Relaxed crystal structures

GdY7Si8O28 (P1), relaxed in r2SCAN:
{"group": "P1", "cell": {"a": 10.085, "b": 8.092, "c": 7.351, "alpha": 90.01, "beta": 108.74, "gamma": 90.01}, "sites": [["Gd", "1a", 0.1138, 0.0061, 0.2526], ["Y", "1a", 0.6154, 0.008, 0.2522], ["Y", "1a", 0.116, 0.491, 0.2517], ["Y", "1a", 0.6142, 0.492, 0.2524], ["Y", "1a", 0.3859, 0.5073, 0.7475], ["Y", "1a", 0.8841, 0.508, 0.7489], ["Y", "1a", 0.3852, 0.9916, 0.7491], ["Y", "1a", 0.885, 0.9926, 0.7465], ["Si", "1a", 0.0765, 0.2511, 0.5737], ["Si", "1a", 0.5764, 0.2494, 0.5729], ["Si", "1a", 0.425, 0.7499, 0.4286], ["Si", "1a", 0.9222, 0.7476, 0.4267], ["Si", "1a", 0.3575, 0.2499, 0.1323], ["Si", "1a", 0.8562, 0.2514, 0.1327], ["Si", "1a", 0.1427, 0.7489, 0.8652], ["Si", "1a", 0.6437, 0.75, 0.8685], ["O", "1a", 0.2147, 0.2514, 0.1844], ["O", "1a", 0.7139, 0.2505, 0.1863], ["O", "1a", 0.2855, 0.749, 0.8127], ["O", "1a", 0.7862, 0.7508, 0.8154], ["O", "1a", 0.4642, 0.2487, 0.6869], ["O", "1a", 0.9638, 0.2514, 0.6869], ["O", "1a", 0.0343, 0.7447, 0.3127], ["O", "1a", 0.5368, 0.7503, 0.3139], ["O", "1a", 0.4949, 0.2505, 0.3354], ["O", "1a", 0.9944, 0.2503, 0.3359], ["O", "1a", 0.0043, 0.7481, 0.6636], ["O", "1a", 0.506, 0.7485, 0.6658], ["O", "1a", 0.1085, 0.5848, 0.9659], ["O", "1a", 0.6091, 0.585, 0.9675], ["O", "1a", 0.1077, 0.9149, 0.9621], ["O", "1a", 0.6082, 0.9151, 0.9665], ["O", "1a", 0.3921, 0.0841, 0.0351], ["O", "1a", 0.8891, 0.0874, 0.0303], ["O", "1a", 0.3923, 0.4144, 0.0327], ["O", "1a", 0.8917, 0.4168, 0.0354], ["O", "1a", 0.1655, 0.082, 0.5972], ["O", "1a", 0.6653, 0.0805, 0.5918], ["O", "1a", 0.1657, 0.4196, 0.5927], ["O", "1a", 0.6646, 0.419, 0.5946], ["O", "1a", 0.3356, 0.5812, 0.4066], ["O", "1a", 0.8326, 0.5797, 0.4081], ["O", "1a", 0.3375, 0.9197, 0.41], ["O", "1a", 0.8356, 0.9185, 0.4054]]}

EuY7Si7O24(PO4) (P1), relaxed in r2SCAN:
{"group": "P1", "cell": {"a": 10.109, "b": 8.15, "c": 7.373, "alpha": 90, "beta": 108.37, "gamma": 89.94}, "sites": [["Eu", "1a", 0.1173, -0.0046, 0.2447], ["Y", "1a", 0.6158, 0.0082, 0.2542], ["Y", "1a", 0.1204, 0.4946, 0.24], ["Y", "1a", 0.6125, 0.4915, 0.2551], ["Y", "1a", 0.3931, 0.5069, 0.7493], ["Y", "1a", 0.8799, 0.5133, 0.7491], ["Y", "1a", 0.3874, 0.9911, 0.7528], ["Y", "1a", 0.8843, 0.9891, 0.7456], ["P", "1a", 0.076, 0.2544, 0.5648], ["Si", "1a", 0.5759, 0.2479, 0.5723], ["Si", "1a", 0.4295, 0.7527, 0.4358], ["Si", "1a", 0.9165, 0.7408, 0.4199], ["Si", "1a", 0.3594, 0.2518, 0.1321], ["Si", "1a", 0.8563, 0.2531, 0.1308], ["Si", "1a", 0.1403, 0.7492, 0.85], ["Si", "1a", 0.6452, 0.7494, 0.873], ["O", "1a", 0.217, 0.262, 0.1796], ["O", "1a", 0.7174, 0.2518, 0.1923], ["O", "1a", 0.2836, 0.7458, 0.7982], ["O", "1a", 0.7884, 0.7525, 0.8207], ["O", "1a", 0.4636, 0.2469, 0.6866], ["O", "1a", 0.9678, 0.2576, 0.6708], ["O", "1a", 0.0245, 0.7274, 0.303], ["O", "1a", 0.5376, 0.75, 0.3152], ["O", "1a", 0.4958, 0.254, 0.3359], ["O", "1a", 0.9965, 0.2529, 0.3407], ["O", "1a", 0.0012, 0.7384, 0.6539], ["O", "1a", 0.5124, 0.739, 0.6706], ["O", "1a", 0.1085, 0.5883, 0.9572], ["O", "1a", 0.6122, 0.5852, 0.9728], ["O", "1a", 0.105, 0.9197, 0.9324], ["O", "1a", 0.6057, 0.9141, 0.9656], ["O", "1a", 0.3949, 0.085, 0.0387], ["O", "1a", 0.8818, 0.0954, 0.0175], ["O", "1a", 0.3967, 0.4131, 0.0298], ["O", "1a", 0.8956, 0.4181, 0.0386], ["O", "1a", 0.1635, 0.0993, 0.6066], ["O", "1a", 0.6664, 0.0819, 0.5884], ["O", "1a", 0.1625, 0.4117, 0.5896], ["O", "1a", 0.6639, 0.4166, 0.6006], ["O", "1a", 0.3355, 0.5878, 0.4106], ["O", "1a", 0.8241, 0.5778, 0.4121], ["O", "1a", 0.3534, 0.9265, 0.431], ["O", "1a", 0.8334, 0.9135, 0.4035]]}

Y7CmSi8O28 (P1), relaxed in r2SCAN:
{"group": "P1", "cell": {"a": 10.095, "b": 8.112, "c": 7.363, "alpha": 90.01, "beta": 108.66, "gamma": 90.02}, "sites": [["Cm", "1a", 0.1129, 0.0031, 0.2531], ["Y", "1a", 0.6159, 0.008, 0.2523], ["Y", "1a", 0.1172, 0.4899, 0.2512], ["Y", "1a", 0.6134, 0.4918, 0.2527], ["Y", "1a", 0.3866, 0.5065, 0.747], ["Y", "1a", 0.8827, 0.508, 0.75], ["Y", "1a", 0.3851, 0.9913, 0.7506], ["Y", "1a", 0.8847, 0.9933, 0.745], ["Si", "1a", 0.0764, 0.2524, 0.5744], ["Si", "1a", 0.5761, 0.2487, 0.5726], ["Si", "1a", 0.4269, 0.7498, 0.4306], ["Si", "1a", 0.9206, 0.7447, 0.4267], ["Si", "1a", 0.3584, 0.2499, 0.1322], ["Si", "1a", 0.8558, 0.2529, 0.1331], ["Si", "1a", 0.1419, 0.7477, 0.8624], ["Si", "1a", 0.6439, 0.7499, 0.8696], ["O", "1a", 0.2155, 0.2529, 0.1832], ["O", "1a", 0.7139, 0.2509, 0.1873], ["O", "1a", 0.2847, 0.748, 0.8102], ["O", "1a", 0.7864, 0.7518, 0.8165], ["O", "1a", 0.4641, 0.2473, 0.6867], ["O", "1a", 0.9632, 0.253, 0.6867], ["O", "1a", 0.0322, 0.7386, 0.3124], ["O", "1a", 0.538, 0.7504, 0.3151], ["O", "1a", 0.495, 0.2512, 0.3354], ["O", "1a", 0.9938, 0.2509, 0.3365], ["O", "1a", 0.0032, 0.7458, 0.6624], ["O", "1a", 0.507, 0.7467, 0.6673], ["O", "1a", 0.1083, 0.5853, 0.9656], ["O", "1a", 0.6096, 0.5853, 0.9689], ["O", "1a", 0.1068, 0.9149, 0.9566], ["O", "1a", 0.6076, 0.9147, 0.9666], ["O", "1a", 0.393, 0.0833, 0.0368], ["O", "1a", 0.8863, 0.0904, 0.0265], ["O", "1a", 0.3932, 0.4132, 0.0316], ["O", "1a", 0.892, 0.4183, 0.0374], ["O", "1a", 0.166, 0.0839, 0.6019], ["O", "1a", 0.6654, 0.0806, 0.5899], ["O", "1a", 0.1663, 0.4198, 0.5917], ["O", "1a", 0.6637, 0.4183, 0.596], ["O", "1a", 0.3362, 0.5824, 0.4065], ["O", "1a", 0.8299, 0.5788, 0.41], ["O", "1a", 0.3412, 0.9203, 0.414], ["O", "1a", 0.8363, 0.9171, 0.4043]]}

GdY7Si8O28 (P1), relaxed in PBE0:
{"group": "P1", "cell": {"a": 10.101, "b": 8.084, "c": 7.356, "alpha": 90.01, "beta": 108.66, "gamma": 90}, "sites": [["Gd", "1a", 0.1153, 0.0061, 0.2518], ["Y", "1a", 0.6166, 0.0078, 0.2515], ["Y", "1a", 0.1172, 0.4914, 0.2509], ["Y", "1a", 0.6156, 0.4921, 0.2517], ["Y", "1a", 0.3849, 0.5072, 0.7475], ["Y", "1a", 0.8832, 0.5078, 0.7489], ["Y", "1a", 0.3844, 0.9919, 0.7493], ["Y", "1a", 0.884, 0.9927, 0.7465], ["Si", "1a", 0.0772, 0.2511, 0.5727], ["Si", "1a", 0.5771, 0.2495, 0.5718], ["Si", "1a", 0.4249, 0.7498, 0.4292], ["Si", "1a", 0.9219, 0.7474, 0.427], ["Si", "1a", 0.3591, 0.2503, 0.1328], ["Si", "1a", 0.8578, 0.2514, 0.1332], ["Si", "1a", 0.1415, 0.7489, 0.8637], ["Si", "1a", 0.6426, 0.7499, 0.8675], ["O", "1a", 0.2168, 0.252, 0.185], ["O", "1a", 0.7159, 0.2504, 0.1868], ["O", "1a", 0.2839, 0.7491, 0.8113], ["O", "1a", 0.7847, 0.7508, 0.8143], ["O", "1a", 0.4652, 0.2488, 0.6857], ["O", "1a", 0.9647, 0.2514, 0.6856], ["O", "1a", 0.0337, 0.7447, 0.3132], ["O", "1a", 0.5363, 0.7502, 0.3146], ["O", "1a", 0.4967, 0.2508, 0.3346], ["O", "1a", 0.996, 0.2501, 0.335], ["O", "1a", 0.003, 0.7477, 0.6636], ["O", "1a", 0.5049, 0.7482, 0.6662], ["O", "1a", 0.1075, 0.5852, 0.965], ["O", "1a", 0.6082, 0.5851, 0.9667], ["O", "1a", 0.1065, 0.9149, 0.9604], ["O", "1a", 0.6071, 0.9148, 0.9655], ["O", "1a", 0.3935, 0.0844, 0.0355], ["O", "1a", 0.8903, 0.0876, 0.0304], ["O", "1a", 0.3938, 0.4144, 0.033], ["O", "1a", 0.8931, 0.4166, 0.0358], ["O", "1a", 0.1665, 0.0827, 0.596], ["O", "1a", 0.6661, 0.0811, 0.5902], ["O", "1a", 0.1665, 0.4191, 0.5912], ["O", "1a", 0.6655, 0.4184, 0.5934], ["O", "1a", 0.335, 0.5819, 0.4073], ["O", "1a", 0.8321, 0.5801, 0.4086], ["O", "1a", 0.3375, 0.9193, 0.4112], ["O", "1a", 0.835, 0.9177, 0.4061]]}

GdY6HfSi8O28 (P1), relaxed in r2SCAN:
{"group": "P1", "cell": {"a": 10.037, "b": 8.085, "c": 7.314, "alpha": 89.96, "beta": 108.52, "gamma": 90.06}, "sites": [["Gd", "1a", 0.1157, 0.0076, 0.2503], ["Y", "1a", 0.612, 0.0054, 0.2531], ["Y", "1a", 0.1114, 0.4921, 0.2564], ["Y", "1a", 0.6169, 0.4896, 0.2495], ["Y", "1a", 0.3828, 0.5074, 0.748], ["Y", "1a", 0.888, 0.5035, 0.7488], ["Y", "1a", 0.3867, 0.9926, 0.7491], ["Hf", "1a", 0.8807, 0.9883, 0.7469], ["Si", "1a", 0.0728, 0.2424, 0.5756], ["Si", "1a", 0.5807, 0.2518, 0.5759], ["Si", "1a", 0.4245, 0.7476, 0.4275], ["Si", "1a", 0.9201, 0.7471, 0.4281], ["Si", "1a", 0.3575, 0.251, 0.1352], ["Si", "1a", 0.8552, 0.2478, 0.1286], ["Si", "1a", 0.1397, 0.7514, 0.8642], ["Si", "1a", 0.6457, 0.7509, 0.8666], ["O", "1a", 0.2144, 0.2561, 0.1875], ["O", "1a", 0.7113, 0.2449, 0.1799], ["O", "1a", 0.2844, 0.7514, 0.8142], ["O", "1a", 0.789, 0.7535, 0.8107], ["O", "1a", 0.4686, 0.2499, 0.6915], ["O", "1a", 0.9592, 0.2404, 0.6907], ["O", "1a", 0.0313, 0.75, 0.3114], ["O", "1a", 0.5356, 0.7442, 0.3106], ["O", "1a", 0.4962, 0.2477, 0.3383], ["O", "1a", 0.9901, 0.242, 0.336], ["O", "1a", 0.0023, 0.7407, 0.6638], ["O", "1a", 0.507, 0.7506, 0.6649], ["O", "1a", 0.1096, 0.5891, 0.9729], ["O", "1a", 0.6113, 0.584, 0.9635], ["O", "1a", 0.096, 0.919, 0.9507], ["O", "1a", 0.6104, 0.9142, 0.9686], ["O", "1a", 0.3891, 0.0841, 0.0357], ["O", "1a", 0.89, 0.0888, 0.0185], ["O", "1a", 0.394, 0.4149, 0.0354], ["O", "1a", 0.8916, 0.4164, 0.037], ["O", "1a", 0.1724, 0.0834, 0.5946], ["O", "1a", 0.6749, 0.0859, 0.5963], ["O", "1a", 0.1577, 0.4165, 0.5972], ["O", "1a", 0.6662, 0.4227, 0.5928], ["O", "1a", 0.3322, 0.5813, 0.4118], ["O", "1a", 0.8351, 0.5749, 0.4039], ["O", "1a", 0.3406, 0.9203, 0.4055], ["O", "1a", 0.8285, 0.9134, 0.4165]]}

GdY6ScSi8O28 (P1), relaxed in r2SCAN:
{"group": "P1", "cell": {"a": 10.048, "b": 8.039, "c": 7.317, "alpha": 89.91, "beta": 108.97, "gamma": 90.07}, "sites": [["Gd", "1a", 0.1134, 0.0061, 0.2445], ["Y", "1a", 0.6162, 0.0057, 0.2573], ["Y", "1a", 0.112, 0.4917, 0.2556], ["Y", "1a", 0.6159, 0.4906, 0.25], ["Y", "1a", 0.3837, 0.5084, 0.7492], ["Y", "1a", 0.8892, 0.5056, 0.7464], ["Y", "1a", 0.3869, 0.9924, 0.7498], ["Sc", "1a", 0.8783, 0.9945, 0.7517], ["Si", "1a", 0.0725, 0.2408, 0.5722], ["Si", "1a", 0.5813, 0.2505, 0.5789], ["Si", "1a", 0.4243, 0.7482, 0.4275], ["Si", "1a", 0.9217, 0.7504, 0.4278], ["Si", "1a", 0.3582, 0.2496, 0.1359], ["Si", "1a", 0.8531, 0.2485, 0.1249], ["Si", "1a", 0.1407, 0.7541, 0.8639], ["Si", "1a", 0.6476, 0.7519, 0.8674], ["O", "1a", 0.2149, 0.2542, 0.187], ["O", "1a", 0.7112, 0.2472, 0.1796], ["O", "1a", 0.2868, 0.7521, 0.8183], ["O", "1a", 0.7899, 0.7594, 0.8106], ["O", "1a", 0.4678, 0.2508, 0.6915], ["O", "1a", 0.9592, 0.2351, 0.686], ["O", "1a", 0.0305, 0.75, 0.3076], ["O", "1a", 0.5361, 0.7461, 0.3125], ["O", "1a", 0.4977, 0.246, 0.34], ["O", "1a", 0.9907, 0.2426, 0.3312], ["O", "1a", 0.0074, 0.7351, 0.661], ["O", "1a", 0.5068, 0.7525, 0.6656], ["O", "1a", 0.1106, 0.5929, 0.9761], ["O", "1a", 0.6128, 0.5834, 0.9633], ["O", "1a", 0.0951, 0.9253, 0.9425], ["O", "1a", 0.6114, 0.914, 0.9717], ["O", "1a", 0.3904, 0.0828, 0.0362], ["O", "1a", 0.8837, 0.0862, 0.0147], ["O", "1a", 0.3936, 0.415, 0.0362], ["O", "1a", 0.8915, 0.4162, 0.0324], ["O", "1a", 0.1676, 0.0768, 0.5912], ["O", "1a", 0.6734, 0.0816, 0.6044], ["O", "1a", 0.159, 0.4143, 0.5968], ["O", "1a", 0.6678, 0.4217, 0.5943], ["O", "1a", 0.3336, 0.5798, 0.412], ["O", "1a", 0.8323, 0.58, 0.4012], ["O", "1a", 0.3375, 0.9199, 0.4031], ["O", "1a", 0.8372, 0.9223, 0.4209]]}

GdY7Si8O28 (P1), relaxed in r2SCAN:
{"group": "P1", "cell": {"a": 13.703, "b": 5.037, "c": 8.171, "alpha": 89.97, "beta": 89.99, "gamma": 89.97}, "sites": [["Gd", "1a", 0.1253, 0.3372, 0.9913], ["Y", "1a", 0.1256, 0.3395, 0.5094], ["Y", "1a", 0.6255, 0.1604, 0.9906], ["Y", "1a", 0.6255, 0.1604, 0.5099], ["Y", "1a", 0.8741, 0.6585, 0.4903], ["Y", "1a", 0.8738, 0.6605, 0.0091], ["Y", "1a", 0.3748, 0.8393, 0.4905], ["Y", "1a", 0.3753, 0.8391, 0.0095], ["Si", "1a", 0.32, 0.3778, 0.2507], ["Si", "1a", 0.8181, 0.1218, 0.2503], ["Si", "1a", 0.681, 0.6219, 0.7501], ["Si", "1a", 0.1815, 0.8771, 0.7479], ["Si", "1a", 0.5411, 0.625, 0.2506], ["Si", "1a", 0.0392, 0.8754, 0.2512], ["Si", "1a", 0.4597, 0.3749, 0.75], ["Si", "1a", 0.9592, 0.1231, 0.7488], ["O", "1a", 0.2693, 0.4885, 0.086], ["O", "1a", 0.2676, 0.4883, 0.4137], ["O", "1a", 0.7669, 0.011, 0.0862], ["O", "1a", 0.7666, 0.0114, 0.4143], ["O", "1a", 0.7326, 0.5112, 0.5863], ["O", "1a", 0.7323, 0.5117, 0.9143], ["O", "1a", 0.2329, 0.9888, 0.5843], ["O", "1a", 0.2339, 0.9839, 0.9117], ["O", "1a", 0.3455, 0.0662, 0.25], ["O", "1a", 0.8443, 0.4329, 0.2496], ["O", "1a", 0.655, 0.9333, 0.7503], ["O", "1a", 0.1555, 0.5663, 0.747], ["O", "1a", 0.4211, 0.5607, 0.2516], ["O", "1a", 0.9193, 0.9386, 0.2512], ["O", "1a", 0.5798, 0.4387, 0.7499], ["O", "1a", 0.0796, 0.0589, 0.7486], ["O", "1a", 0.5477, 0.7916, 0.0819], ["O", "1a", 0.5481, 0.7918, 0.4189], ["O", "1a", 0.0465, 0.7145, 0.0807], ["O", "1a", 0.0465, 0.705, 0.4179], ["O", "1a", 0.4525, 0.2079, 0.5818], ["O", "1a", 0.4528, 0.2084, 0.9186], ["O", "1a", 0.9522, 0.2894, 0.5803], ["O", "1a", 0.9508, 0.291, 0.9165], ["O", "1a", 0.601, 0.3488, 0.2502], ["O", "1a", 0.0996, 0.1503, 0.254], ["O", "1a", 0.3999, 0.6513, 0.7498], ["O", "1a", 0.8995, 0.8466, 0.7493]]}

GdY7Si8O28 (P2), relaxed in r2SCAN:
{"group": "P2", "cell": {"a": 6.896, "b": 9.005, "c": 9.469, "beta": 101.76}, "sites": [["Gd", "1a", 0, 0.3043, 0], ["Y", "1a", 0, 0.6935, 0], ["Y", "1b", 0, 0.3067, 0.5], ["Y", "1b", 0, 0.6934, 0.5], ["Y", "1c", 0.5, 0.8061, 0], ["Y", "1c", 0.5, 0.1923, 0], ["Y", "1d", 0.5, 0.8059, 0.5], ["Y", "1d", 0.5, 0.1931, 0.5], ["Si", "2e", 0.2193, -0.0011, 0.2074], ["Si", "2e", 0.2169, 0, 0.7063], ["Si", "2e", 0.7168, 0.5009, 0.207], ["Si", "2e", 0.7177, 0.501, 0.7054], ["O", "2e", 0.0007, 0.0022, 0.2495], ["O", "2e", 0.5003, 0.5038, 0.2521], ["O", "2e", 0.3802, -0.0011, 0.3582], ["O", "2e", 0.3782, -0.0011, 0.8571], ["O", "2e", 0.8798, 0.4996, 0.3571], ["O", "2e", 0.8791, 0.5018, 0.8561], ["O", "2e", 0.2411, 0.1472, 0.1129], ["O", "2e", 0.2359, 0.8502, 0.1122], ["O", "2e", 0.2356, 0.1487, 0.6111], ["O", "2e", 0.2342, 0.8514, 0.6111], ["O", "2e", 0.7359, 0.649, 0.1113], ["O", "2e", 0.7314, 0.3517, 0.1119], ["O", "2e", 0.7365, 0.649, 0.6097], ["O", "2e", 0.7351, 0.3513, 0.6113]]}
